Relaxed point defects in BaBi2O6 (Pnma)

Each is one defect in a periodic cell, named by the atoms that it adds and removes. Nearby atoms may have rearranged, and its site needn't be the most stable one. Unless it was free, the lattice is the bulk crystal's, which may come from another functional.

One Ba vacancy (Ba7Bi16O48, charge -2), loosely relaxed in r2SCAN:
71
Lattice="0 8.0437 -6.1502 0 8.0437 6.1502 11.3847 0 0" pbc="T T T"
Bi 1.618 8.071 -5.848
O 8.004 8.429 -5.344
O 11.118 8.321 -4.848
O 5.432 8.305 -4.406
O 7.221 6.03 -3.989
O 2.345 8.48 -3.923
O 4.024 6.037 -3.396
Bi 7.32 8.035 -3.361
Ba 11.111 6.11 -3.294
Bi 4.041 4.022 -2.794
Bi 4.036 8.07 -2.81
O 7.344 10.055 -2.789
Bi 4.033 12.039 -2.809
O 9.095 4.407 -2.27
O 8.957 7.493 -2.188
O 4.253 10.055 -2.191
O 8.96 12.613 -2.191
O 5.956 4.304 -1.757
O 5.937 7.774 -1.769
O 5.936 12.339 -1.77
O 0.273 4.312 -1.328
O 0.255 7.794 -1.3
O 0.254 12.317 -1.298
O 9.559 10.054 -0.958
O 9.791 2.01 -0.908
O 3.341 7.584 -0.864
O 3.343 12.521 -0.86
O 3.372 4.403 -0.812
O 1.726 2.011 -0.393
Bi 9.765 4.026 -0.271
Bi 9.765 8.084 -0.312
Bi 9.762 12.026 -0.312
Ba 6.021 2.011 -0.222
Ba 6.077 10.054 -0.229
O 2.108 10.055 -0.127
Ba 5.331 6.039 0.22
Ba 5.333 14.071 0.221
Bi 1.617 3.996 0.303
O 9.697 6.058 0.329
Bi 1.633 8.056 0.261
Bi 1.633 12.054 0.263
O 9.69 14.052 0.331
O 7.999 3.643 0.802
O 1.603 6.037 0.892
O 8.037 8.455 0.859
O 8.031 11.662 0.854
O 1.6 14.072 0.894
O 11.117 3.749 1.301
O 11.125 8.371 1.304
O 11.124 11.739 1.304
O 5.43 3.759 1.745
O 5.424 8.32 1.762
O 5.423 11.785 1.763
O 2.339 3.59 2.231
O 7.223 6.035 2.16
O 2.272 8.381 2.306
O 2.272 11.727 2.306
Bi 7.32 4.031 2.789
O 4.023 6.029 2.755
Bi 7.334 8.031 2.804
Bi 7.333 12.078 2.802
Ba 11.112 5.958 2.856
Ba 0.309 10.054 3.313
Bi 4.041 8.045 3.355
O 7.361 10.055 3.409
O 9.095 7.655 3.882
O 4.165 10.055 3.957
O 5.955 7.764 4.394
O 0.274 7.752 4.823
O 3.37 7.658 5.337
Bi 9.767 8.039 5.879

One Ba vacancy (Ba7Bi16O48, charge -1, atomic moments summing to 0.8 μB), loosely relaxed in r2SCAN:
71
Lattice="0 8.0437 -6.1502 0 8.0437 6.1502 11.3847 0 0" pbc="T T T"
Bi 1.613 8.077 -5.859
O 8.005 8.462 -5.312
O 11.123 8.352 -4.849
O 5.455 8.339 -4.387
O 7.235 6.034 -3.997
O 2.33 8.449 -3.92
O 4.006 6.041 -3.412
Ba 11.154 6.118 -3.285
Bi 7.324 8.037 -3.337
Bi 4.04 4.027 -2.798
Bi 4.031 8.065 -2.815
Bi 4.03 12.043 -2.814
O 7.497 10.056 -2.646
O 9.081 4.427 -2.256
O 8.972 7.488 -2.175
O 4.244 10.053 -2.211
O 8.975 12.623 -2.178
O 5.956 4.304 -1.767
O 5.931 7.772 -1.763
O 5.932 12.34 -1.763
O 0.257 4.302 -1.326
O 0.227 7.836 -1.306
O 0.228 12.269 -1.306
O 9.745 10.055 -1.025
O 9.771 2.011 -0.945
O 3.352 7.607 -0.852
O 3.352 12.498 -0.85
O 3.375 4.401 -0.813
O 1.747 2.009 -0.414
Bi 9.76 3.993 -0.263
Bi 9.749 7.975 -0.284
Bi 9.748 12.138 -0.285
Ba 6.006 2.012 -0.243
Ba 5.957 10.054 -0.2
O 2.064 10.053 -0.134
Ba 5.336 6.024 0.219
Ba 5.336 14.087 0.218
Bi 1.614 3.986 0.291
Bi 1.628 8.058 0.259
Bi 1.627 12.047 0.26
O 9.694 6.001 0.385
O 9.69 14.11 0.387
O 8.002 3.611 0.836
O 8.027 8.471 0.802
O 8.024 11.645 0.8
O 1.561 6.039 0.852
O 1.556 14.067 0.853
O 11.124 3.718 1.301
O 11.098 8.373 1.294
O 11.097 11.736 1.293
O 5.453 3.725 1.764
O 5.431 8.304 1.759
O 5.43 11.804 1.759
O 2.324 3.623 2.236
O 7.238 6.034 2.153
O 2.264 8.368 2.298
O 2.263 11.742 2.299
O 4.012 6.024 2.74
Bi 7.324 4.032 2.813
Bi 7.337 8.03 2.795
Bi 7.337 12.083 2.794
Ba 11.157 5.948 2.864
Ba 0.313 10.054 3.299
Bi 4.04 8.038 3.352
O 7.378 10.056 3.382
O 9.08 7.636 3.896
O 4.157 10.054 3.927
O 5.956 7.767 4.385
O 0.256 7.761 4.825
O 3.371 7.658 5.335
Bi 9.759 8.074 5.887

One Bi vacancy (Ba8Bi15O48, charge -5), loosely relaxed in r2SCAN:
71
Lattice="0 8.0437 -6.1502 0 8.0437 6.1502 11.3847 0 0" pbc="T T T"
Bi 1.63 8.057 -5.922
O 7.962 8.461 -5.321
O 11.118 8.371 -4.839
O 5.446 8.346 -4.373
O 7.274 6.044 -3.974
O 2.322 8.459 -3.995
O 4.122 5.988 -3.607
Bi 7.332 8.053 -3.295
Ba 11.12 6.099 -3.205
Bi 4.096 4.031 -2.866
Bi 4.027 7.996 -2.826
O 7.373 10.099 -2.76
Bi 4.086 12.029 -2.769
Ba 0.496 9.974 -2.623
O 9.097 12.542 -2.33
O 9.078 4.464 -2.229
O 9.059 7.714 -2.228
O 4.178 10.046 -2.156
O 6 4.334 -1.785
O 6.023 12.336 -1.764
O 5.942 7.748 -1.741
O 0.245 12.48 -1.364
O 0.273 4.25 -1.323
O 3.093 7.441 -1.182
O 0.093 7.776 -1.249
O 9.828 2.011 -0.961
O 3.461 4.226 -0.889
O 9.8 10.132 -0.862
O 3.413 12.633 -0.846
O 1.745 2.006 -0.429
Ba 5.974 2.037 -0.255
Ba 6.022 10.049 -0.251
Bi 9.775 12.138 -0.327
Bi 9.809 4.006 -0.248
Bi 9.812 8.087 -0.152
O 1.715 10.19 -0.19
Ba 4.915 6.121 0.247
Bi 1.651 12.11 0.25
Ba 5.506 14.107 0.175
Bi 1.691 3.978 0.281
O 9.733 5.973 0.409
O 9.631 14.118 0.393
O 7.831 8.334 0.635
O 8.063 3.516 0.821
O 1.949 5.863 0.832
O 8.025 11.699 0.792
O 1.501 14.102 0.872
O 11.175 3.645 1.338
O 11.09 11.909 1.307
O 5.444 3.747 1.742
O 5.356 8.33 1.749
O 5.497 11.771 1.713
O 10.408 8.392 1.757
O 7.125 6.029 2.062
O 2.398 3.453 2.286
O 2.31 11.757 2.294
Ba 0.078 6.163 2.66
Bi 7.329 8.027 2.695
Bi 7.355 4.064 2.751
O 2.103 8.132 2.824
Bi 7.374 12.089 2.782
O 4.118 5.992 2.856
Ba 0.392 10.049 3.134
O 7.483 10.048 3.335
Bi 4.005 8.04 3.402
O 4.293 10.071 3.842
O 8.813 7.433 4.07
O 5.952 7.809 4.337
O 0.185 7.772 4.837
O 3.515 7.758 5.508
Bi 9.71 8.071 5.881

One Bi vacancy (Ba8Bi15O48, charge -4, atomic moments summing to 0.8 μB), loosely relaxed in r2SCAN:
71
Lattice="0 8.0437 -6.1502 0 8.0437 6.1502 11.3847 0 0" pbc="T T T"
Bi 1.635 8.014 -5.929
O 7.986 8.479 -5.302
O 11.146 8.375 -4.838
O 5.453 8.343 -4.379
O 7.28 6.049 -3.967
O 2.363 8.507 -4.032
O 4.102 5.987 -3.571
Bi 7.345 8.059 -3.294
Ba 11.082 6.1 -3.215
Bi 4.102 4.022 -2.853
Bi 4.038 7.998 -2.842
Bi 4.106 12.064 -2.785
O 7.353 10.097 -2.738
Ba 0.588 9.952 -2.559
O 9.115 12.543 -2.332
O 9.087 4.449 -2.237
O 9.047 7.679 -2.213
O 4.084 10.074 -2.207
O 6.002 4.331 -1.78
O 5.943 7.768 -1.756
O 6.023 12.354 -1.773
O 0.29 4.267 -1.331
O 0.263 12.461 -1.348
O 0.105 7.735 -1.186
O 3.148 7.556 -1.124
O 9.839 2.008 -0.963
O 3.448 4.27 -0.858
O 9.811 10.125 -0.886
O 3.431 12.579 -0.835
O 1.765 1.944 -0.494
Ba 6.01 2.028 -0.252
Bi 9.795 3.999 -0.256
Ba 5.948 10.058 -0.255
Bi 9.777 12.123 -0.324
Bi 9.781 8.086 -0.153
O 1.677 10.167 -0.103
Bi 1.681 3.88 0.214
Ba 5.034 6.131 0.222
Ba 5.515 14.098 0.184
Bi 1.658 12.105 0.278
O 9.724 5.951 0.412
O 9.629 14.114 0.391
O 7.791 8.34 0.619
O 8.065 3.512 0.83
O 1.946 5.912 0.775
O 8.007 11.701 0.776
O 1.527 14.085 0.919
O 11.215 3.648 1.311
O 11.08 11.918 1.319
O 5.459 3.751 1.736
O 5.491 11.776 1.723
O 5.36 8.336 1.752
O 10.349 8.366 1.771
O 7.14 6.031 2.079
O 2.354 3.654 2.235
O 2.311 11.755 2.328
Ba 11.383 6.14 2.7
Bi 7.339 8.036 2.695
Bi 7.371 4.06 2.76
O 4.037 5.999 2.784
O 2.114 8.15 2.782
Bi 7.378 12.088 2.773
Ba 0.381 10.023 3.09
O 7.475 10.052 3.341
Bi 4.004 8.05 3.392
O 4.279 10.078 3.89
O 8.82 7.454 4.079
O 5.938 7.795 4.326
O 0.188 7.737 4.84
O 3.498 7.687 5.485
Bi 9.722 8.066 5.891

One interstitial O atom (Ba8Bi16O49, charge -2), loosely relaxed in r2SCAN:
73
Lattice="0 8.0437 -6.1502 0 8.0437 6.1502 11.3847 0 0" pbc="T T T"
Bi 1.757 8.093 -5.797
O 3.702 8.53 -5.262
O 8.137 8.514 -5.244
O 11.161 8.355 -4.831
O 5.69 8.282 -4.356
O 7.264 6.012 -3.98
O 1.9 8.104 -3.457
O 4.097 6.009 -3.392
Ba 11.186 6.091 -3.314
Bi 7.393 8.022 -3.259
Bi 3.954 8.091 -3.024
Bi 4.061 12.089 -2.863
Bi 4.06 3.991 -2.797
Ba 0.215 10.078 -2.848
O 7.474 10.093 -2.682
O 4.165 10.065 -2.331
O 9.041 4.507 -2.237
O 9.128 7.642 -2.195
O 9.082 12.52 -2.236
O 5.951 4.249 -1.758
O 5.911 7.81 -1.766
O 5.938 12.391 -1.774
O 0.247 4.364 -1.316
O 0.194 7.778 -1.279
O 0.249 12.376 -1.317
O 9.799 2.07 -0.936
O 3.432 7.72 -0.876
O 3.363 4.459 -0.839
O 9.833 10.08 -0.845
O 3.434 12.347 -0.835
O 1.664 10.088 -0.411
O 1.542 2.073 -0.338
Bi 9.736 4.057 -0.279
Ba 5.911 10.065 -0.279
Bi 9.746 12.096 -0.251
Ba 5.978 1.962 -0.18
Bi 9.752 8.081 -0.19
Ba 5.408 6.06 0.145
Bi 1.68 8.059 0.183
Bi 1.647 12.081 0.243
Bi 1.623 4.059 0.271
Ba 5.195 14.142 0.251
O 9.66 6.061 0.394
O 9.707 14.098 0.355
O 8.005 3.643 0.827
O 7.97 8.466 0.832
O 8.02 11.604 0.83
O 1.567 6.064 0.888
O 1.681 14.065 0.879
O 11.105 3.806 1.32
O 11.173 8.349 1.341
O 11.145 11.807 1.32
O 5.471 3.743 1.738
O 5.435 8.335 1.752
O 5.423 11.771 1.753
O 2.387 8.577 2.083
O 2.293 3.599 2.241
O 7.251 6.046 2.176
O 2.32 11.677 2.242
O 4.067 6.009 2.565
Bi 7.343 4.037 2.815
Bi 7.305 8.037 2.828
Bi 7.327 12.074 2.789
Ba 11.126 6.087 2.894
Bi 4.007 8.018 3.284
Ba 0.377 10.067 3.317
O 7.378 10.056 3.421
O 9.055 7.657 3.912
O 4.055 10.02 4.002
O 5.887 7.756 4.393
O 2.878 7.244 4.802
O 0.257 7.821 4.892
Bi 9.795 8.102 5.894

One interstitial O atom (Ba8Bi16O49, charge -1, atomic moments summing to 0.9 μB), loosely relaxed in r2SCAN:
73
Lattice="0 8.0437 -6.1502 0 8.0437 6.1502 11.3847 0 0" pbc="T T T"
Bi 1.673 8.09 -6.005
O 8.051 8.466 -5.319
O 11.2 8.358 -4.895
O 2.909 8.884 -4.558
O 5.492 8.292 -4.373
O 7.301 6.02 -4.013
O 4.151 6.016 -3.416
Ba 11.116 6.089 -3.331
Bi 7.325 8.024 -3.341
O 1.899 7.853 -2.855
Ba 0.379 10.05 -2.865
Bi 4.055 12.067 -2.863
Bi 4.074 4.005 -2.825
Bi 3.993 8.042 -2.809
O 7.431 10.062 -2.743
O 9.083 4.429 -2.288
O 9.073 12.505 -2.271
O 9.054 7.631 -2.235
O 4.124 10.07 -2.237
O 5.976 4.265 -1.783
O 5.94 7.781 -1.766
O 5.944 12.359 -1.797
O 0.235 4.352 -1.353
O 0.201 7.766 -1.278
O 0.274 12.373 -1.345
O 9.803 2.029 -0.931
O 3.378 4.483 -0.87
O 9.856 10.073 -0.91
O 3.402 12.449 -0.861
O 3.558 7.786 -0.644
O 1.629 2.069 -0.537
Bi 9.746 4.04 -0.304
Bi 9.746 8.067 -0.254
O 1.674 10.088 -0.343
Ba 5.96 10.051 -0.27
Bi 9.76 12.078 -0.305
Ba 6.008 1.983 -0.223
Bi 1.634 4.032 0.208
Ba 5.452 6.024 0.18
Bi 1.679 8.055 0.23
Bi 1.653 12.115 0.24
Ba 5.34 14.092 0.212
O 9.608 6.039 0.342
O 9.725 14.1 0.304
O 8.011 3.618 0.802
O 1.518 6.042 0.812
O 8.007 8.479 0.821
O 8.026 11.647 0.79
O 1.647 14.134 0.857
O 11.132 3.736 1.27
O 11.146 8.326 1.314
O 11.143 11.848 1.282
O 5.454 3.732 1.725
O 5.477 8.326 1.728
O 5.447 11.771 1.731
O 2.272 3.711 2.226
O 7.269 6.034 2.172
O 2.304 8.466 2.224
O 2.323 11.69 2.222
O 4.034 6.026 2.631
Bi 7.34 4.022 2.786
Ba 11.099 6.032 2.805
Bi 7.344 8.037 2.801
Bi 7.345 12.067 2.768
Ba 0.269 10.095 3.233
Bi 4.064 8.043 3.264
O 7.423 10.053 3.394
O 9.086 7.638 3.882
O 4.154 10.044 3.944
O 5.947 7.766 4.363
O 0.249 7.789 4.767
O 3.306 7.508 5.122
Bi 9.767 8.075 5.859

One interstitial Ba atom (Ba9Bi16O48, charge +2), loosely relaxed in r2SCAN:
73
Lattice="0 8.0437 -6.1502 0 8.0437 6.1502 11.3847 0 0" pbc="T T T"
Bi 1.63 8.101 -5.837
O 8.002 8.476 -5.339
O 11.133 8.332 -4.829
O 5.396 8.3 -4.414
O 7.158 6.019 -4.035
O 2.331 8.478 -3.892
O 3.822 6.02 -3.463
Bi 7.31 8.003 -3.406
Ba 11.129 6.017 -3.335
Ba 0.28 10.075 -2.888
Bi 4.059 4.043 -2.794
Bi 4.062 7.997 -2.795
O 7.3 10.01 -2.769
Bi 4.149 11.929 -2.849
O 9.131 4.31 -2.431
O 9.133 7.73 -2.435
O 8.981 12.426 -2.168
O 4.113 9.988 -2.129
O 5.962 4.329 -1.789
O 5.964 7.711 -1.79
O 5.944 12.293 -1.763
O 0.283 4.269 -1.376
O 0.284 7.769 -1.38
O 0.207 12.281 -1.303
O 9.763 1.962 -0.953
O 9.747 10.076 -0.963
O 3.237 12.495 -0.981
O 3.384 4.475 -0.807
O 3.385 7.563 -0.806
O 1.701 2.028 -0.355
Bi 9.745 3.958 -0.429
Bi 9.746 8.08 -0.429
O 1.699 10.012 -0.358
Ba 6.091 2.026 -0.239
Ba 6.095 10.013 -0.243
Bi 9.734 12.059 -0.237
O 9.382 6.021 -0.103
Bi 1.628 4.04 0.237
Ba 5.503 6.02 0.227
Bi 1.628 8.001 0.235
Ba 5.282 14.063 0.17
Bi 1.628 11.983 0.313
O 9.629 14.063 0.388
O 1.484 14.064 0.678
O 8.091 3.651 0.849
O 7.998 11.613 0.81
O 1.349 6.022 0.924
O 8.094 8.392 0.851
O 11.098 3.769 1.236
O 11.098 8.278 1.234
O 11.13 11.748 1.32
O 5.476 3.716 1.706
O 5.477 8.324 1.709
O 5.394 11.777 1.739
O 2.337 3.68 2.245
O 7.385 6.02 2.234
O 2.335 8.365 2.243
O 2.327 11.61 2.26
Ba 10.101 6.023 2.356
Bi 7.309 12.08 2.747
Bi 7.322 3.959 2.811
O 4.097 6.02 2.794
Bi 7.322 8.081 2.811
Bi 4.145 8.152 3.302
Ba 0.278 10.009 3.263
O 7.314 10.073 3.386
Ba 1.637 6.02 3.637
O 8.978 7.657 3.986
O 4.116 10.095 4.019
O 5.943 7.794 4.387
O 0.207 7.799 4.847
O 3.238 7.587 5.171
Bi 9.735 8.023 5.914

One interstitial Bi atom (Ba8Bi17O48, charge +5), loosely relaxed in r2SCAN:
73
Lattice="0 8.0437 -6.1502 0 8.0437 6.1502 11.3847 0 0" pbc="T T T"
Bi 1.648 7.988 -5.825
O 8.015 8.492 -5.381
O 11.131 8.33 -4.814
O 5.413 8.279 -4.453
O 2.368 8.557 -3.92
O 7.126 6.034 -3.833
O 3.74 6.031 -3.411
Bi 7.32 8.091 -3.449
Ba 10.961 6.032 -3.253
Bi 4.076 4.054 -2.861
Bi 4.076 8.008 -2.861
O 7.087 10.124 -2.909
Ba 0.303 10.073 -2.847
Bi 3.983 11.966 -2.715
O 9.176 12.497 -2.269
O 8.878 4.484 -2.105
O 8.878 7.584 -2.105
O 4.045 9.981 -2.126
O 5.908 12.309 -1.87
O 5.917 4.226 -1.833
O 5.915 7.838 -1.83
O 0.287 4.279 -1.316
O 0.287 7.782 -1.316
O 0.295 12.379 -1.272
O 9.72 1.982 -0.958
O 9.719 10.087 -0.963
O 3.414 12.463 -0.763
O 3.461 4.489 -0.669
O 3.457 7.572 -0.669
O 1.703 1.934 -0.404
Ba 7.121 6.033 -0.442
O 1.695 10.126 -0.4
Bi 9.801 3.936 -0.262
Bi 9.8 8.134 -0.262
Bi 9.787 12.089 -0.259
Ba 5.952 2.069 -0.177
Ba 5.951 9.992 -0.176
Bi 1.61 3.865 0.245
Bi 1.607 8.194 0.247
Ba 5.47 14.078 0.165
O 9.707 6.035 0.27
Bi 1.648 12.118 0.325
O 9.523 14.077 0.38
O 7.995 3.684 0.842
O 1.82 6.03 0.809
O 7.994 8.383 0.839
O 8.015 11.621 0.767
Bi 3.968 6.031 0.88
O 1.503 14.075 0.995
O 11.153 3.739 1.323
O 11.15 8.327 1.323
O 11.131 11.781 1.335
O 5.112 4.298 1.549
O 5.11 7.764 1.548
O 5.413 11.828 1.696
O 7.175 6.034 2.211
O 2.364 11.554 2.235
O 2.269 3.672 2.258
O 2.267 8.391 2.259
Bi 7.323 12.021 2.699
Bi 7.45 4.08 2.848
Bi 7.45 7.988 2.846
Ba 11.274 6.032 2.861
O 3.577 6.03 2.974
O 7.086 9.988 3.236
Ba 0.299 10.033 3.301
Bi 3.982 8.139 3.434
O 9.179 7.621 3.879
O 4.043 10.125 4.025
O 5.908 7.802 4.278
O 0.292 7.729 4.879
O 3.411 7.636 5.384
Bi 9.786 8.022 5.893

One interstitial Bi atom (Ba8Bi17O48, charge +3), loosely relaxed in r2SCAN:
73
Lattice="0 8.0437 -6.1502 0 8.0437 6.1502 11.3847 0 0" pbc="T T T"
Bi 1.635 8.096 -5.817
O 8.047 8.515 -5.328
O 11.118 8.316 -4.82
O 5.4 8.311 -4.405
O 7.177 6.029 -4.071
O 2.343 8.502 -3.886
O 3.825 6.026 -3.452
Bi 7.309 7.996 -3.409
Ba 11.108 6.027 -3.309
Ba 0.299 10.097 -2.895
Bi 4.064 4.048 -2.781
Bi 4.06 8.002 -2.782
Bi 4.157 11.953 -2.84
O 7.344 9.995 -2.742
O 9.063 4.433 -2.326
O 9.062 7.62 -2.329
O 9.137 12.445 -2.328
O 4.079 10.008 -2.118
O 5.959 4.337 -1.787
O 5.959 7.723 -1.79
O 6.005 12.329 -1.788
O 0.246 4.254 -1.345
O 0.245 7.796 -1.338
O 0.243 12.272 -1.275
O 9.748 1.949 -0.987
O 9.731 10.106 -0.991
O 3.239 12.501 -0.979
O 3.383 4.466 -0.791
O 3.379 7.573 -0.793
Bi 9.726 3.929 -0.396
Bi 9.72 8.127 -0.401
O 1.591 2.043 -0.303
O 1.554 9.999 -0.276
Bi 9.759 12.076 -0.261
Ba 6.05 2.02 -0.237
Ba 6.054 10.036 -0.237
O 9.526 6.03 0.115
Ba 5.53 6.025 0.221
Ba 5.267 14.069 0.173
Bi 1.618 4.054 0.25
Bi 1.62 7.984 0.253
Bi 1.637 11.997 0.339
O 9.551 14.072 0.328
O 1.487 14.068 0.728
O 8.011 3.673 0.787
O 8.015 8.397 0.791
O 8.042 11.593 0.825
O 1.31 6.022 0.919
O 11.007 3.907 1.319
O 10.983 8.116 1.332
O 11.115 11.784 1.334
O 5.51 3.744 1.724
O 5.503 8.308 1.722
O 5.402 11.784 1.746
O 2.347 3.689 2.235
O 7.661 6.034 2.233
O 2.34 8.359 2.237
Bi 9.934 6.046 2.26
O 2.34 11.598 2.273
Bi 7.307 12.105 2.747
Bi 7.371 3.918 2.798
O 4.091 6.025 2.783
Bi 7.362 8.144 2.797
Ba 0.295 9.994 3.25
Bi 4.151 8.139 3.311
O 7.346 10.107 3.415
Ba 1.565 6.019 3.589
O 9.139 7.667 3.809
O 4.09 10.084 4.025
O 6.002 7.772 4.364
O 0.241 7.812 4.867
O 3.234 7.581 5.168
Bi 9.761 8.022 5.886

O in place of one Ba atom (Ba7Bi16O49, charge +2), loosely relaxed in r2SCAN:
72
Lattice="0 8.0437 -6.1502 0 8.0437 6.1502 11.3847 0 0" pbc="T T T"
Bi 1.624 8.077 -5.938
O 8.004 8.463 -5.313
O 11.158 8.375 -4.879
O 5.455 8.316 -4.397
O 7.272 6.025 -3.983
O 2.255 8.195 -3.93
O 3.974 6.002 -3.468
Ba 11.264 6.13 -3.314
Bi 7.332 8.05 -3.335
Bi 4.031 8.03 -2.851
Bi 4.055 12.031 -2.857
Bi 4.047 4.019 -2.76
O 7.508 10.063 -2.63
O 9.112 4.45 -2.264
O 4.166 10.028 -2.253
O 9.027 7.531 -2.195
O 8.996 12.651 -2.15
O 5.927 7.76 -1.783
O 11.322 10.556 -1.83
O 5.948 12.327 -1.797
O 5.943 4.293 -1.722
O 0.239 11.858 -1.588
O 0.258 4.312 -1.306
O 0.248 7.779 -1.299
O 10.137 10.243 -1.262
O 9.761 2.046 -0.984
O 3.372 7.593 -0.868
O 3.368 4.419 -0.803
O 3.428 12.457 -0.847
O 1.787 2.009 -0.456
Bi 9.766 3.997 -0.26
Bi 9.773 7.87 -0.279
Ba 5.983 1.983 -0.24
O 2.084 10.023 -0.155
Ba 5.851 10.043 -0.206
Bi 9.55 12.263 -0.198
Ba 5.372 6.022 0.219
Ba 5.425 14.079 0.199
Bi 1.62 3.958 0.296
Bi 1.657 7.995 0.254
Bi 1.784 12.004 0.33
O 9.691 14.175 0.431
O 9.664 5.965 0.459
O 1.27 13.984 0.496
O 8.017 3.576 0.831
O 8.097 8.554 0.761
O 7.94 11.58 0.819
O 1.519 6.003 0.879
O 11.114 11.7 1.067
O 11.129 3.696 1.32
O 11.122 8.361 1.268
O 5.462 3.718 1.737
O 5.467 8.292 1.746
O 5.426 11.797 1.799
O 2.322 3.577 2.24
O 7.289 6.031 2.152
O 2.296 8.384 2.264
O 2.218 11.795 2.357
O 3.95 6.006 2.702
Bi 7.33 4.007 2.78
Bi 7.36 8.044 2.779
Ba 11.143 6.001 2.858
Bi 7.323 12.092 2.864
Bi 4.067 8.007 3.336
Ba 0.264 10.074 3.263
O 7.414 10.061 3.402
O 9.077 7.633 3.914
O 4.132 10.034 3.91
O 5.964 7.756 4.357
O 0.23 7.823 4.777
O 3.392 7.618 5.325
Bi 9.76 8.144 5.883

O in place of one Ba atom (Ba7Bi16O49, charge -2), loosely relaxed in r2SCAN:
72
Lattice="0 8.0437 -6.1502 0 8.0437 6.1502 11.3847 0 0" pbc="T T T"
Bi 1.602 8.035 -5.867
O 7.977 8.417 -5.364
O 11.113 8.327 -4.864
O 5.438 8.306 -4.39
O 7.214 6.019 -3.985
O 2.409 8.458 -3.978
O 4.002 6.021 -3.406
Bi 7.325 8.024 -3.367
Ba 11.086 6.107 -3.309
O 1.474 10.684 -3.136
Bi 4.03 4.001 -2.809
Bi 4.047 8.032 -2.797
O 7.359 10.041 -2.776
Bi 4.121 12.044 -2.693
O 9.065 4.413 -2.301
O 8.977 7.511 -2.215
O 4.232 10.021 -2.171
O 8.997 12.581 -2.221
O 5.947 4.282 -1.771
O 5.948 7.748 -1.765
O 6.005 12.334 -1.739
O 0.22 4.291 -1.39
O 0.257 7.801 -1.31
O 0.255 12.326 -1.279
O 9.788 2.001 -0.934
O 9.583 10.053 -0.949
O 3.375 4.368 -0.824
O 3.34 7.567 -0.849
O 3.388 12.473 -0.745
O 1.753 1.982 -0.381
Bi 9.702 4.02 -0.316
Bi 9.757 8.08 -0.321
Bi 9.755 12.027 -0.31
Ba 5.962 1.985 -0.237
Ba 6.078 10.02 -0.212
O 2.065 10.041 -0.044
Bi 1.544 3.997 0.197
Ba 5.335 6.003 0.219
Ba 5.362 14.082 0.237
O 9.674 6.048 0.293
Bi 1.62 8.039 0.265
Bi 1.615 12.043 0.297
O 9.671 14.054 0.327
O 7.937 3.639 0.754
O 8.019 8.426 0.845
O 8.006 11.662 0.83
O 1.57 6.005 0.869
O 1.558 14.066 0.893
O 11.05 3.749 1.251
O 11.103 8.335 1.301
O 11.094 11.738 1.316
O 5.409 11.772 1.747
O 5.418 3.723 1.779
O 5.408 8.276 1.75
O 7.199 6.008 2.165
O 2.232 8.32 2.32
O 2.231 11.744 2.34
O 2.027 3.726 2.541
Bi 7.355 4.005 2.773
O 3.941 5.987 2.76
Ba 11.095 5.956 2.844
Bi 7.322 8.011 2.796
Bi 7.313 12.059 2.783
Bi 4.021 8.018 3.344
Ba 0.292 10.026 3.283
O 7.354 10.037 3.395
O 9.076 7.63 3.875
O 4.144 10.029 3.922
O 5.938 7.74 4.38
O 0.252 7.743 4.807
O 3.367 7.639 5.336
Bi 9.748 8.037 5.868

O in place of one Ba atom (Ba7Bi16O49, charge +1, atomic moments summing to 0.9 μB), loosely relaxed in r2SCAN:
72
Lattice="0 8.0437 -6.1502 0 8.0437 6.1502 11.3847 0 0" pbc="T T T"
Bi 1.618 8.08 -5.927
O 7.996 8.464 -5.315
O 11.147 8.37 -4.879
O 5.457 8.315 -4.402
O 7.285 6.026 -3.986
O 2.257 8.214 -3.933
O 3.974 6.001 -3.454
Ba 11.282 6.126 -3.321
Bi 7.33 8.054 -3.33
Bi 4.025 8.03 -2.853
Bi 4.048 12.027 -2.855
Bi 4.053 4.02 -2.756
O 7.513 10.065 -2.637
O 9.109 4.457 -2.254
O 4.217 10.028 -2.266
O 9.039 7.535 -2.199
O 9.001 12.644 -2.155
O 11.305 10.542 -1.863
O 5.928 7.75 -1.78
O 5.948 12.33 -1.793
O 5.956 4.301 -1.719
O 0.233 11.857 -1.61
O 0.257 4.32 -1.306
O 0.25 7.776 -1.3
O 10.125 10.221 -1.259
O 9.746 2.042 -0.995
O 3.365 7.605 -0.864
O 3.366 4.418 -0.801
O 3.425 12.46 -0.841
O 1.746 2.01 -0.456
Bi 9.773 3.989 -0.256
Bi 9.774 7.857 -0.279
Ba 5.984 1.989 -0.248
O 2.073 10.027 -0.169
Ba 5.856 10.038 -0.21
Bi 9.562 12.272 -0.209
Ba 5.344 6.023 0.225
Ba 5.418 14.079 0.206
Bi 1.616 3.964 0.304
Bi 1.655 8.005 0.269
Bi 1.782 11.988 0.331
O 9.668 14.18 0.444
O 9.675 5.959 0.466
O 1.257 13.964 0.465
O 8.019 3.573 0.832
O 8.098 8.551 0.753
O 7.958 11.571 0.815
O 1.561 6.012 0.889
O 11.106 11.701 1.067
O 11.127 3.693 1.321
O 11.107 8.372 1.274
O 5.46 3.725 1.732
O 5.464 8.291 1.749
O 5.438 11.796 1.798
O 7.297 6.031 2.138
O 2.332 3.55 2.235
O 2.288 8.402 2.277
O 2.22 11.798 2.36
O 3.986 6.011 2.727
Bi 7.325 4.009 2.78
Ba 11.153 6.002 2.848
Bi 7.355 8.036 2.782
Bi 7.332 12.089 2.861
Bi 4.055 8.024 3.345
Ba 0.276 10.084 3.265
O 7.41 10.056 3.39
O 9.066 7.616 3.92
O 4.141 10.043 3.92
O 5.959 7.758 4.364
O 0.222 7.824 4.78
O 3.388 7.621 5.338
Bi 9.751 8.144 5.879
